Relaxed point defects in Sr9Sn3O2 (P-3m1)

Each is one defect in a periodic cell, named by the atoms that it adds and removes. Nearby atoms may have rearranged, and its site needn't be the most stable one. Unless it was free, the lattice is the bulk crystal's, which may come from another functional.

Sr in place of one O atom (O7Sn12Sr37, charge -4), loosely relaxed in r2SCAN:
56
Lattice="-7.3854 0 9.0531 -7.3854 0 -9.0531 0 -12.7919 0" pbc="T T T"
Sr -9.089 -1.117 -6.29
Sr -9.481 -7.649 -6.06
Sr -7.268 -10.573 -5.964
Sr -5.396 -1.004 -6.025
Sr -5.761 -7.222 -5.914
Sn -7.349 -4.094 -5.849
Sr -9.428 -11.831 -3.242
Sr -9.059 -5.344 -3.078
Sr -3.693 -8.618 -3.012
Sn -7.35 -8.51 -3.009
Sn -11.071 -2.225 -2.984
Sn -3.759 -2.103 -3.03
Sr -11.033 -8.59 -2.873
Sr -7.404 -2.167 -2.923
Sr -5.591 -11.682 -2.849
Sr -5.465 -5.197 -2.778
O -10.819 -10.863 -1.476
O -3.766 -10.682 -1.389
O -7.443 -4.278 -1.408
Sr -14.052 -8.343 -0.756
Sr -8.838 -9.813 -0.289
Sr -2.115 -2.987 -0.256
Sr -10.852 -0.238 -0.19
Sr -7.435 -6.444 -0.056
Sn -14.685 -12.727 0.012
Sn -11.218 -6.453 -0.008
Sr -9.387 -3.424 -0.015
Sn -7.374 -0.084 0.036
Sr -3.947 -12.773 0.078
Sr -1.981 -9.822 0.138
Sr -5.411 -9.422 0.074
Sn -3.824 -6.278 0.093
Sr -13.05 -3.082 0.093
Sr -5.741 -3.163 0.192
Sr -0.459 -5.745 0.431
Sr -12.088 -10.023 0.567
O -7.37 -8.536 1.352
O -11.061 -2.181 1.465
O -3.739 -2.072 1.483
Sr -9.401 -7.637 2.73
Sr -7.413 -10.68 2.889
Sr -9.199 -1.12 2.901
Sn -3.754 -10.68 3.016
Sn -7.439 -4.236 3.039
Sr -3.685 -4.202 2.954
Sr -5.782 -7.389 3.05
Sr -11.073 -4.172 3.074
Sr -5.344 -1.072 3.193
Sn -10.967 -10.835 3.352
Sn -7.679 -8.583 5.472
Sr -9.034 -5.482 6.035
Sr -7.378 -2.165 6.058
Sr -9.334 -11.775 6.158
Sr -5.6 -11.477 6.242
Sr -5.517 -5.204 6.216
O -7.506 -4.116 7.604

Sr in place of one O atom (O7Sn12Sr37, charge +1, atomic moments summing to 0.3 μB), relaxed in r2SCAN:
56
Lattice="-7.3854 0 9.0531 -7.3854 0 -9.0531 0 -12.7919 0" pbc="T T T"
Sn -7.374 -0.053 -9.027
Sr -5.565 -1.192 -6.085
Sr -7.391 -10.78 -5.956
Sr -9.109 -7.347 -6.024
Sr -9.364 -1.102 -6.018
Sr -5.34 -7.845 -5.923
Sn -7.447 -4.131 -5.829
Sr -5.39 -11.778 -3.003
Sr -10.952 -8.643 -3.023
Sn -7.359 -8.562 -2.968
Sr -5.612 -5.38 -2.985
Sn -11.047 -2.169 -2.999
Sn -3.746 -2.057 -2.984
Sr -3.819 -8.639 -2.874
Sr -9.218 -5.277 -2.864
Sr -7.361 -2.191 -2.905
Sr -9.135 -11.708 -2.793
O -11.016 -10.664 -1.436
O -3.712 -10.731 -1.421
Sr -1.185 -6.95 -1.371
O -7.363 -4.285 -1.439
Sr -13.027 -9.641 -0.203
Sr -12.716 -2.898 -0.183
Sr -5.684 -9.703 -0.031
Sn -10.954 -6.377 0.003
Sr -5.498 -3.326 -0.016
Sr -3.748 -0.155 -0.042
Sn -7.375 -0.045 0.036
Sr -10.993 -12.662 0.143
Sr -9.339 -9.472 0.129
Sr -7.404 -6.422 0.089
Sn -3.905 -6.431 0.147
Sr -1.814 -3.262 0.087
Sr -9.113 -3.141 0.073
Sr -2.085 -9.909 0.262
Sr -14.075 -5.845 0.654
O -7.408 -8.584 1.515
O -3.704 -2.218 1.479
O -11.077 -2.116 1.464
Sr -11.177 -4.315 2.778
Sr -7.388 -10.755 2.918
Sr -5.496 -7.663 2.947
Sr -5.572 -1.189 2.893
Sr -3.754 -4.253 3.03
Sn -7.397 -4.246 3.016
Sn -3.661 -10.771 3.053
Sn -11.036 -10.739 3.08
Sr -9.364 -1.149 3.101
Sr -9.036 -7.527 3.223
Sr -9.33 -4.702 5.733
Sn -7.077 -8.896 5.785
Sr -5.287 -11.817 5.997
Sr -5.628 -5.404 6.074
Sr -7.302 -2.052 6.134
Sr -9.145 -11.616 6.155
O -7.499 -4.6 7.623

Sr in place of one O atom (O7Sn12Sr37, charge -1, atomic moments summing to 0.9 μB), loosely relaxed in r2SCAN:
56
Lattice="-7.3854 0 9.0531 -7.3854 0 -9.0531 0 -12.7919 0" pbc="T T T"
Sr -9.415 -7.53 -6.286
Sr -9.118 -1.122 -6.212
Sn -7.338 -4.223 -6.038
Sr -5.335 -1.011 -5.974
Sr -7.279 -10.656 -5.865
Sr -5.707 -7.259 -5.823
Sr -4.032 -9.07 -3.275
Sr -9.328 -11.832 -3.003
Sr -10.969 -8.612 -2.983
Sr -8.915 -5.497 -3.046
Sr -7.354 -2.346 -3.047
Sn -3.653 -2.167 -2.997
Sn -11 -2.13 -2.967
Sn -7.374 -8.629 -2.926
Sr -5.658 -11.961 -2.679
Sr -5.283 -5.35 -2.642
O -3.744 -10.903 -1.472
O -7.355 -4.299 -1.453
O -11.007 -10.67 -1.45
Sr -2.164 -7.308 -1.438
Sr -1.947 -3.377 -0.071
Sr -9.279 -3.229 -0.093
Sr -1.794 -10.162 0.046
Sr -9.084 -9.662 -0.027
Sr -3.761 -0.16 0.004
Sn -14.651 -0.041 0.048
Sr -10.987 -12.757 0.055
Sr -12.782 -9.535 0.057
Sr -5.376 -9.451 0.086
Sn -10.988 -6.411 0.056
Sr -7.46 -6.391 0.129
Sr -14.39 -6.13 0.11
Sr -5.656 -3.173 0.147
Sr -12.929 -2.987 0.082
Sn -7.393 -0.057 0.066
Sn -4.163 -6.15 0.551
O -11.029 -2.129 1.508
O -3.663 -2.14 1.524
O -7.407 -8.545 1.553
Sn -11.013 -10.746 2.942
Sr -7.266 -10.659 2.948
Sr -11.076 -4.222 2.93
Sr -9.137 -1.19 2.932
Sn -3.621 -10.74 3.026
Sr -9.308 -7.67 3.016
Sn -7.39 -4.144 2.972
Sr -3.669 -4.145 3.107
Sr -5.361 -1.057 3.082
Sr -5.753 -7.39 3.157
Sr -8.838 -4.916 5.714
Sr -9.356 -11.817 5.989
Sn -7.187 -8.659 5.979
Sr -5.489 -11.617 6.168
Sr -7.191 -2.025 6.21
Sr -5.327 -5.222 6.268
O -7.207 -4.108 7.578

Sn in place of one Sr atom (O8Sn13Sr35, charge -2, atomic moments summing to 0.6 μB), loosely relaxed in r2SCAN:
56
Lattice="-7.3854 0 9.0531 -7.3854 0 -9.0531 0 -12.7919 0" pbc="T T T"
O -7.033 -8.64 -7.792
Sr -9.173 -1.14 -6.221
Sr -5.433 -0.879 -6.057
Sr -7.674 -10.287 -6.045
Sn -7.297 -4.058 -6.029
Sr -6.063 -7.346 -5.91
Sr -8.957 -5.512 -3.291
Sr -10.877 -8.595 -3.231
Sr -9.411 -11.914 -3.065
Sr -3.676 -8.602 -2.976
Sn -11.062 -2.202 -3.013
Sr -7.327 -2.221 -3.012
Sn -3.685 -2.102 -3.027
Sr -5.622 -11.566 -2.861
Sn -7.237 -8.539 -2.835
Sr -5.389 -5.214 -2.825
O -10.978 -10.681 -1.568
O -7.378 -4.294 -1.526
O -3.66 -10.647 -1.436
Sr -9.018 -9.687 -0.18
Sr -9.349 -3.288 -0.166
Sr -1.965 -3.177 -0.161
Sr -1.577 -9.623 -0.071
Sn -3.704 -6.269 -0.108
Sr -11.069 -12.788 -0.018
Sr -3.719 -12.764 0.016
Sn -11.013 -6.366 -0.012
Sr -7.449 -6.391 -0.016
Sn -7.381 -0.028 -0.012
Sr -12.603 -9.436 0.064
Sr -13.057 -3.127 0.132
Sr -5.656 -3.137 0.098
Sr -5.275 -9.398 0.214
Sr -0.229 -6.431 0.26
O -7.4 -8.521 1.503
O -3.701 -2.172 1.467
O -11.082 -2.108 1.454
Sn -2.818 -7.809 2.469
Sr -9.464 -7.6 2.779
Sr -3.568 -4.417 2.92
Sr -9.199 -1.167 2.886
Sn -11.021 -10.684 3.014
Sr -7.4 -10.647 2.956
Sr -11.117 -4.188 2.96
Sn -7.405 -4.226 2.988
Sn -3.79 -10.844 3.1
Sr -5.384 -1.145 3.076
Sr -5.963 -7.32 3.181
Sr -9.369 -11.782 6.048
Sr -8.991 -5.395 5.983
Sn -7.357 -8.522 6.053
Sr -7.329 -2.201 6.082
Sr -5.602 -11.579 6.179
Sr -5.434 -5.282 6.398
O -7.393 -4.257 7.613
Sn -7.388 -0.017 9.022

Sn in place of one Sr atom (O8Sn13Sr35, charge -4), relaxed in r2SCAN:
56
Lattice="-7.3854 0 9.0531 -7.3854 0 -9.0531 0 -12.7919 0" pbc="T T T"
O -7.021 -8.638 -7.771
Sr -9.191 -1.172 -6.208
Sr -7.775 -10.222 -6.033
Sn -7.266 -4.052 -6.002
Sr -5.446 -0.859 -6.048
Sr -5.953 -7.361 -5.936
Sr -10.832 -8.588 -3.394
Sr -8.953 -5.523 -3.332
Sr -9.449 -11.923 -3.073
Sr -7.359 -2.197 -2.989
Sn -3.699 -2.058 -3.043
Sr -3.676 -8.56 -2.944
Sn -7.227 -8.522 -2.854
Sr -5.423 -5.161 -2.879
Sn -11.076 -2.217 -2.945
Sr -5.633 -11.533 -2.842
O -10.975 -10.679 -1.541
O -7.386 -4.261 -1.5
O -3.65 -10.648 -1.431
Sr -9.001 -9.664 -0.194
Sn -3.708 -6.144 -0.244
Sr -1.98 -3.162 -0.16
Sr -1.519 -9.691 -0.132
Sr -9.349 -3.285 -0.15
Sr -11.067 -12.773 -0.007
Sr -3.752 -12.751 0.048
Sr -12.592 -9.403 0.038
Sr -7.407 -6.382 -0.032
Sn -7.389 -0.023 -0.004
Sn -11.009 -6.364 0.081
Sr -13.064 -3.143 0.146
Sr -5.645 -3.148 0.099
Sr -5.208 -9.359 0.274
Sr -0.324 -6.437 0.334
O -7.378 -8.496 1.51
O -3.707 -2.172 1.457
O -11.086 -2.092 1.461
Sn -2.967 -7.895 2.231
Sr -9.418 -7.617 2.818
Sr -7.338 -10.664 2.925
Sr -3.53 -4.551 2.897
Sr -9.208 -1.153 2.888
Sn -11.004 -10.678 3.01
Sr -11.092 -4.176 2.961
Sn -7.44 -4.207 2.974
Sr -5.376 -1.228 3.109
Sn -3.798 -11.025 3.171
Sr -5.973 -7.273 3.247
Sr -9.395 -11.775 6.022
Sr -8.989 -5.391 6.005
Sn -7.378 -8.545 6.061
Sr -7.31 -2.209 6.102
Sr -5.591 -11.568 6.18
Sr -5.392 -5.323 6.444
O -7.406 -4.248 7.626
Sn -7.388 -0.042 9.022

Sn in place of one Sr atom (O8Sn13Sr35, charge -1, atomic moments summing to 0.3 μB), loosely relaxed in r2SCAN:
56
Lattice="-7.3854 0 9.0531 -7.3854 0 -9.0531 0 -12.7919 0" pbc="T T T"
O -7.048 -8.647 -7.812
Sr -9.153 -1.144 -6.213
Sr -7.601 -10.333 -6.055
Sn -7.341 -4.069 -6.06
Sr -5.434 -0.912 -6.065
Sr -6.16 -7.331 -5.9
Sr -8.963 -5.498 -3.261
Sr -10.903 -8.584 -3.169
Sr -9.351 -11.892 -3.029
Sr -3.671 -8.623 -3.012
Sn -11.062 -2.151 -3.04
Sr -7.338 -2.233 -3.018
Sn -3.664 -2.15 -3.007
Sr -5.596 -11.598 -2.889
Sn -7.256 -8.562 -2.831
Sr -5.382 -5.254 -2.781
O -10.971 -10.676 -1.568
O -3.662 -10.655 -1.455
O -7.369 -4.293 -1.522
Sr -9.347 -3.285 -0.158
Sr -9.039 -9.694 -0.149
Sr -1.937 -3.186 -0.135
Sr -3.708 -12.767 -0.013
Sr -1.598 -9.609 -0.046
Sn -11.024 -6.363 -0.038
Sr -7.472 -6.396 -0.013
Sn -3.708 -6.388 -0.02
Sr -11.077 -0.006 -0.021
Sn -7.374 -0.028 -0.004
Sr -12.61 -9.46 0.076
Sr -5.386 -9.471 0.125
Sr -13.042 -3.143 0.12
Sr -5.659 -3.12 0.105
Sr -0.172 -6.435 0.189
O -7.425 -8.517 1.5
O -3.697 -2.154 1.477
O -11.079 -2.117 1.451
Sn -2.71 -7.705 2.618
Sr -9.495 -7.603 2.79
Sr -3.588 -4.362 2.936
Sr -9.194 -1.173 2.888
Sn -11.032 -10.711 3.019
Sn -3.767 -10.686 3.01
Sr -7.443 -10.617 2.961
Sr -11.145 -4.198 2.962
Sn -7.391 -4.227 2.987
Sr -5.391 -1.098 3.057
Sr -5.938 -7.338 3.156
Sn -7.358 -8.52 6.043
Sr -8.971 -5.391 5.951
Sr -9.348 -11.779 6.061
Sr -7.321 -2.184 6.072
Sr -5.597 -11.564 6.206
Sr -5.438 -5.279 6.358
O -7.385 -4.254 7.595
Sn -7.38 -0.013 9.019

Sn in place of one Sr atom (O8Sn13Sr35, charge -3, atomic moments summing to 0.3 μB), loosely relaxed in r2SCAN:
56
Lattice="-7.3854 0 9.0531 -7.3854 0 -9.0531 0 -12.7919 0" pbc="T T T"
O -7.037 -8.626 -7.774
Sr -9.172 -1.162 -6.222
Sr -7.749 -10.246 -6.034
Sn -7.27 -4.063 -6.003
Sr -5.427 -0.865 -6.038
Sr -6.002 -7.362 -5.914
Sr -10.836 -8.608 -3.32
Sr -8.965 -5.47 -3.255
Sr -9.443 -11.965 -3.068
Sn -3.692 -2.06 -3.051
Sr -3.677 -8.564 -2.95
Sn -11.071 -2.257 -2.975
Sr -7.321 -2.196 -2.994
Sr -5.411 -5.177 -2.888
Sr -5.638 -11.522 -2.832
Sn -7.229 -8.509 -2.84
O -10.972 -10.686 -1.563
O -7.382 -4.278 -1.521
O -3.644 -10.631 -1.425
Sr -8.998 -9.682 -0.198
Sn -3.697 -6.148 -0.227
Sr -9.342 -3.267 -0.157
Sr -1.972 -3.157 -0.185
Sr -1.559 -9.649 -0.099
Sr -11.066 -12.765 0.002
Sr -3.744 -12.759 0.034
Sr -12.611 -9.409 0.033
Sn -10.991 -6.369 0.003
Sr -7.402 -6.391 -0.027
Sn -7.386 -0.027 -0.011
Sr -5.634 -3.151 0.083
Sr -13.059 -3.127 0.144
Sr -5.21 -9.349 0.274
Sr -0.311 -6.425 0.328
O -7.389 -8.511 1.512
O -3.695 -2.189 1.455
O -11.078 -2.096 1.461
Sn -2.968 -7.905 2.349
Sr -9.451 -7.626 2.78
Sr -7.357 -10.675 2.93
Sr -3.524 -4.498 2.877
Sr -9.203 -1.151 2.898
Sn -11.014 -10.672 3.003
Sr -11.101 -4.181 2.952
Sn -7.413 -4.208 2.986
Sr -5.377 -1.216 3.092
Sn -3.787 -11.018 3.174
Sr -6.014 -7.295 3.23
Sr -9.388 -11.772 6.033
Sr -8.996 -5.4 6.002
Sn -7.363 -8.536 6.075
Sr -7.319 -2.205 6.085
Sr -5.598 -11.579 6.172
Sr -5.44 -5.311 6.426
O -7.392 -4.242 7.611
Sn -7.383 -0.028 9.021

Sn in place of one O atom (O7Sn13Sr36, charge -2), relaxed in r2SCAN:
56
Lattice="-7.3854 0 9.0531 -7.3854 0 -9.0531 0 -12.7919 0" pbc="T T T"
Sn -7.391 -8.506 -7.529
Sr -9.291 -1.108 -6.131
Sr -5.496 -1.138 -6.135
Sn -7.401 -4.142 -6.041
Sr -7.365 -10.842 -5.853
Sr -9.408 -7.318 -5.872
Sr -5.389 -7.332 -5.844
Sr -9.276 -11.741 -2.982
Sr -5.485 -11.739 -2.986
Sr -7.385 -2.172 -3.018
Sn -11.064 -2.134 -3.035
Sn -3.684 -2.14 -3.036
Sr -11.096 -8.57 -2.936
Sr -3.668 -8.561 -2.901
Sn -7.374 -8.528 -2.899
Sr -9.194 -5.262 -2.919
Sr -5.559 -5.244 -2.916
O -10.969 -10.73 -1.541
O -3.795 -10.734 -1.539
O -7.383 -4.222 -1.482
Sr -12.734 -9.771 -0.073
Sr -1.858 -3.154 -0.064
Sr -12.894 -3.144 -0.085
Sr -2.052 -9.811 -0.025
Sr -9.172 -9.598 -0.027
Sr -5.601 -9.615 -0.015
Sr -7.383 -6.392 -0.012
Sn -10.991 -6.335 -0.034
Sn -3.781 -6.332 -0.028
Sr -9.2 -3.192 -0.011
Sr -5.568 -3.205 -0.007
Sr -3.772 -0.065 -0.05
Sr -11.004 -0.039 -0.03
Sn -7.386 -0.025 -0.014
O -11.059 -2.128 1.429
O -3.714 -2.131 1.429
O -7.387 -8.544 1.456
Sr -5.625 -7.511 2.949
Sr -11.056 -4.2 2.904
Sr -3.707 -4.185 2.917
Sr -5.505 -1.092 2.947
Sn -10.982 -10.733 3.029
Sn -3.81 -10.732 3.027
Sr -7.39 -10.641 2.972
Sr -9.165 -7.527 2.95
Sn -7.397 -4.234 2.977
Sr -9.282 -1.083 2.957
Sn -7.373 -8.531 5.945
Sr -9.278 -11.699 6.042
Sr -5.479 -11.724 6.038
Sr -9.187 -5.265 5.995
Sr -5.569 -5.252 5.992
Sr -7.396 -2.128 6.045
O -7.378 -4.152 7.441
Sr -7.375 -6.176 8.885
Sn -7.383 -0.094 8.993

Sn in place of one O atom (O7Sn13Sr36, charge -1, atomic moments summing to 0.2 μB), relaxed in r2SCAN:
56
Lattice="-7.3854 0 9.0531 -7.3854 0 -9.0531 0 -12.7919 0" pbc="T T T"
Sn -7.402 -8.512 -7.509
Sr -9.325 -1.098 -6.171
Sr -5.475 -1.145 -6.165
Sn -7.4 -4.096 -6.022
Sr -7.339 -10.829 -5.868
Sr -9.429 -7.264 -5.906
Sr -5.387 -7.35 -5.825
Sr -9.285 -11.699 -2.969
Sr -5.46 -11.683 -2.989
Sr -11.088 -8.56 -2.952
Sr -7.389 -2.197 -2.983
Sn -11.031 -2.104 -3.041
Sn -3.722 -2.108 -3.047
Sn -7.369 -8.561 -2.904
Sr -3.635 -8.535 -2.878
Sr -9.186 -5.284 -2.916
Sr -5.547 -5.258 -2.9
O -10.98 -10.718 -1.552
O -3.783 -10.729 -1.539
O -7.381 -4.233 -1.485
Sr -12.744 -9.761 -0.09
Sr -12.893 -3.167 -0.077
Sr -1.858 -3.182 -0.05
Sr -3.79 -0.083 -0.07
Sn -7.392 -0.022 -0.063
Sr -2.063 -9.843 0.005
Sr -9.182 -9.593 -0.02
Sr -5.605 -9.615 -0.016
Sr -7.378 -6.399 -0.004
Sn -10.993 -6.344 -0.027
Sn -3.77 -6.335 -0.023
Sr -9.2 -3.196 -0.007
Sr -5.573 -3.22 0.004
Sr -11.008 -0.04 -0.039
O -11.06 -2.132 1.435
O -3.725 -2.134 1.436
O -7.389 -8.542 1.467
Sr -11.047 -4.208 2.903
Sr -3.735 -4.171 2.933
Sr -5.526 -1.087 2.942
Sn -3.787 -10.755 3.031
Sn -11.005 -10.749 3.035
Sr -7.398 -10.639 2.968
Sr -9.163 -7.523 2.963
Sr -5.632 -7.51 2.961
Sn -7.401 -4.225 2.973
Sr -9.28 -1.088 2.958
Sn -7.372 -8.542 5.947
Sr -9.267 -11.693 6.045
Sr -5.476 -11.721 6.025
Sr -9.177 -5.258 5.977
Sr -5.562 -5.254 5.987
Sr -7.389 -2.122 6.057
O -7.374 -4.161 7.441
Sr -7.36 -6.217 8.844
Sn -7.38 -0.105 9.02

O in place of one Sr atom (O9Sn12Sr35, charge -2), relaxed in r2SCAN:
56
Lattice="-7.3854 0 9.0531 -7.3854 0 -9.0531 0 -12.7919 0" pbc="T T T"
O -7.254 -8.592 -7.737
Sr -5.486 -1.004 -6.176
Sr -7.542 -10.418 -6.062
Sr -5.802 -7.444 -6.064
Sn -7.297 -4.153 -6.077
Sr -9.256 -1.126 -6.114
Sr -10.871 -8.543 -3.248
Sr -9.13 -5.5 -3.211
Sr -5.421 -11.717 -3.041
Sr -3.667 -8.598 -3.004
Sr -5.507 -5.284 -2.955
Sn -11.024 -2.184 -3.04
Sr -7.345 -2.247 -3.012
Sn -3.637 -2.142 -3.031
Sr -9.205 -11.772 -2.935
Sn -7.29 -8.595 -2.946
O -10.998 -10.694 -1.55
O -3.662 -10.664 -1.478
O -7.361 -4.313 -1.538
Sr -12.897 -9.543 -0.096
Sn -3.719 -6.379 -0.116
Sr -9.236 -3.277 -0.116
Sr -1.85 -3.165 -0.067
Sr -11.062 -0.021 -0.05
Sr -3.69 -12.785 0.006
Sr -9.248 -9.579 -0.04
Sr -5.564 -9.626 -0.045
Sn -11.031 -6.411 -0.037
Sr -7.359 -6.428 -0.028
Sr -12.915 -3.257 -0.018
Sr -5.516 -3.24 0.023
Sn -7.353 -0.047 -0.032
Sr -1.916 -9.449 0.149
Sr -0.132 -6.392 0.133
O -7.346 -8.558 1.442
O -3.655 -2.193 1.447
O -11.046 -2.14 1.431
Sr -7.34 -10.627 2.935
Sr -9.131 -7.511 2.925
Sr -5.297 -7.501 2.944
Sr -3.486 -4.501 2.945
Sr -11.059 -4.215 2.927
Sr -9.248 -1.097 2.923
Sn -3.747 -10.787 2.975
Sn -11.053 -10.661 2.972
Sn -7.349 -4.306 2.975
Sr -5.431 -1.244 2.984
O -3.774 -6.354 4.607
Sr -5.417 -11.668 6.014
Sn -7.334 -8.549 5.988
Sr -5.47 -5.419 6.077
Sr -9.096 -5.346 6.061
Sr -7.332 -2.215 6.077
Sr -9.182 -11.674 6.158
O -7.37 -4.281 7.58
Sn -7.361 -0.008 9.018

O in place of one Sr atom (O9Sn12Sr35, charge -4), loosely relaxed in r2SCAN:
56
Lattice="-7.3854 0 9.0531 -7.3854 0 -9.0531 0 -12.7919 0" pbc="T T T"
O -7.051 -8.358 -8.078
Sr -7.305 -10.689 -6.271
Sn -7.369 -4.096 -6.051
Sr -5.577 -1.147 -6.12
Sr -9.405 -1.111 -6.03
O -8.592 -8.767 -5.894
Sr -6.571 -7.493 -5.859
Sr -10.064 -8.581 -4.226
Sr -5.413 -11.64 -3.034
Sn -11.032 -2.186 -2.997
Sr -7.322 -2.213 -2.973
Sn -3.688 -2.145 -2.98
Sr -9.15 -5.347 -2.906
Sr -5.537 -5.322 -2.908
Sr -9.23 -11.863 -2.814
Sr -3.67 -8.532 -2.79
Sn -7.14 -8.489 -2.602
O -10.983 -10.81 -1.471
O -3.796 -10.707 -1.462
O -7.372 -4.239 -1.468
Sr -12.82 -9.28 -0.346
Sr -9.26 -9.466 -0.182
Sn -3.743 -6.259 -0.091
Sr -12.848 -3.164 -0.069
Sr -3.707 -12.75 0.031
Sn -10.999 -6.246 -0.043
Sr -5.507 -3.215 0.001
Sr -1.824 -3.124 -0.037
Sn -14.73 -0.062 0.02
Sn -7.416 -0.069 0.008
Sr -11.123 -12.69 0.101
Sr -5.577 -9.703 0.086
Sr -7.364 -6.359 0.121
Sr -9.193 -3.126 0.059
Sr -2.001 -8.948 0.964
O -7.508 -8.541 1.543
O -11.099 -2.151 1.521
O -3.692 -2.207 1.464
Sr -3.451 -4.516 2.849
Sn -4.043 -11.006 2.934
Sr -7.586 -10.709 2.937
Sr -9.54 -7.649 2.898
Sr -11.212 -4.335 2.891
Sn -11.13 -10.74 3.009
Sn -7.436 -4.273 3.018
Sr -5.561 -1.279 2.958
Sr -5.785 -7.562 3.087
Sr -9.422 -1.14 3.155
Sn -7.476 -8.454 5.939
Sr -5.369 -11.527 5.97
Sr -9.102 -5.28 5.976
Sr -5.475 -5.404 6.096
Sr -7.304 -2.109 6.139
Sr -9.103 -11.484 6.442
O -7.331 -4.205 7.515
Sr -7.374 -6.258 9.029

O in place of one Sr atom (O9Sn12Sr35, charge -3, atomic moments summing to 0.2 μB), relaxed in r2SCAN:
56
Lattice="-7.3854 0 9.0531 -7.3854 0 -9.0531 0 -12.7919 0" pbc="T T T"
O -7.05 -8.351 -8.083
Sr -7.289 -10.682 -6.236
Sr -5.579 -1.153 -6.114
Sn -7.41 -4.111 -6.037
Sr -9.398 -1.078 -6.028
O -8.609 -8.758 -5.906
Sr -6.573 -7.495 -5.866
Sr -10.049 -8.62 -4.218
Sr -5.409 -11.646 -3.039
Sn -11.031 -2.225 -3.018
Sr -7.301 -2.213 -2.977
Sn -3.685 -2.16 -2.974
Sr -9.118 -5.294 -2.873
Sr -5.524 -5.337 -2.895
Sr -9.218 -11.908 -2.789
Sr -3.659 -8.534 -2.782
Sn -7.139 -8.504 -2.614
O -10.968 -10.812 -1.478
O -3.787 -10.695 -1.456
O -7.36 -4.243 -1.466
Sr -12.814 -9.271 -0.345
Sr -9.265 -9.465 -0.189
Sn -10.993 -6.246 -0.09
Sr -12.844 -3.165 -0.07
Sr -3.695 -12.744 0.027
Sn -3.761 -6.274 -0.032
Sr -0.032 -6.258 -0.007
Sr -5.503 -3.207 0.002
Sr -1.821 -3.109 -0.049
Sn -14.733 -0.061 0.027
Sn -7.406 -0.065 0.014
Sr -11.142 -12.684 0.113
Sr -5.589 -9.711 0.08
Sr -7.372 -6.358 0.121
Sr -9.188 -3.12 0.066
Sr -1.985 -9.008 0.933
O -7.51 -8.538 1.543
O -11.099 -2.162 1.523
O -3.683 -2.206 1.472
Sr -3.506 -4.416 2.832
Sn -4.057 -10.995 2.937
Sr -7.604 -10.724 2.916
Sr -9.547 -7.662 2.895
Sr -11.216 -4.348 2.876
Sn -11.128 -10.749 3.019
Sr -5.806 -7.59 3.043
Sn -7.38 -4.3 3.027
Sr -5.576 -1.267 2.955
Sr -9.429 -1.153 3.172
Sn -7.435 -8.434 5.912
Sr -5.362 -11.502 5.97
Sr -9.101 -5.254 5.958
Sr -5.525 -5.375 6.122
Sr -7.301 -2.099 6.13
Sr -9.099 -11.478 6.437
O -7.33 -4.207 7.513

O in place of one Sn atom (O9Sn11Sr36, charge -2), relaxed in r2SCAN:
56
Lattice="-7.3854 0 9.0531 -7.3854 0 -9.0531 0 -12.7919 0" pbc="T T T"
Sr -7.367 -6.224 -8.912
O -7.435 -8.481 -7.657
O -8.425 -0.571 -7.52
Sr -7.766 -11.105 -6.722
Sr -6.154 -1.216 -6.74
Sr -5.58 -7.748 -6.122
Sn -7.396 -4.34 -5.977
Sr -9.082 -7.601 -5.939
Sr -9.653 -1.183 -5.648
Sr -5.233 -11.853 -3.203
Sr -3.738 -8.594 -3.055
Sn -7.37 -8.476 -2.955
Sr -5.69 -5.389 -3.02
Sr -9.026 -11.453 -2.941
Sr -11.089 -8.525 -2.944
Sr -9.27 -5.194 -2.874
Sn -11.052 -2.245 -2.904
Sr -7.294 -2.152 -2.942
Sn -3.507 -2.09 -2.848
O -11.033 -10.643 -1.537
O -3.638 -10.587 -1.524
O -7.337 -4.238 -1.462
Sr -13.019 -9.534 -0.158
Sr -12.55 -3.422 -0.208
Sr -5.258 -3.171 -0.154
Sn -7.383 -12.763 -0.073
Sr -5.598 -9.753 -0.099
Sr -1.956 -9.149 -0.132
Sr -10.952 -0.017 -0.059
Sn -11.051 -6.449 0.019
Sr -7.32 -6.38 0.008
Sn -3.748 -6.35 -0.008
Sr -9.308 -9.509 0.057
Sr -9.004 -3.131 0.181
Sr -3.217 -12.676 0.281
Sr -1.442 -2.753 0.27
O -7.398 -8.534 1.468
O -11.086 -2.167 1.467
O -3.745 -2.139 1.566
Sr -5.764 -1.17 2.708
Sn -11.111 -10.647 2.893
Sr -5.532 -7.6 2.872
Sr -3.698 -4.322 2.856
Sr -7.467 -10.614 2.965
Sn -3.772 -10.616 3.013
Sr -9.137 -7.364 3.006
Sn -7.4 -4.269 3.029
Sr -11.193 -4.18 3.02
Sr -9.651 -0.989 3.186
Sr -5.284 -11.789 5.959
Sn -7.388 -8.473 5.969
Sr -5.723 -5.435 5.967
Sr -7.224 -2.256 6.012
Sr -9.03 -11.598 6.337
Sr -9.292 -5.18 6.306
O -7.297 -4.266 7.595
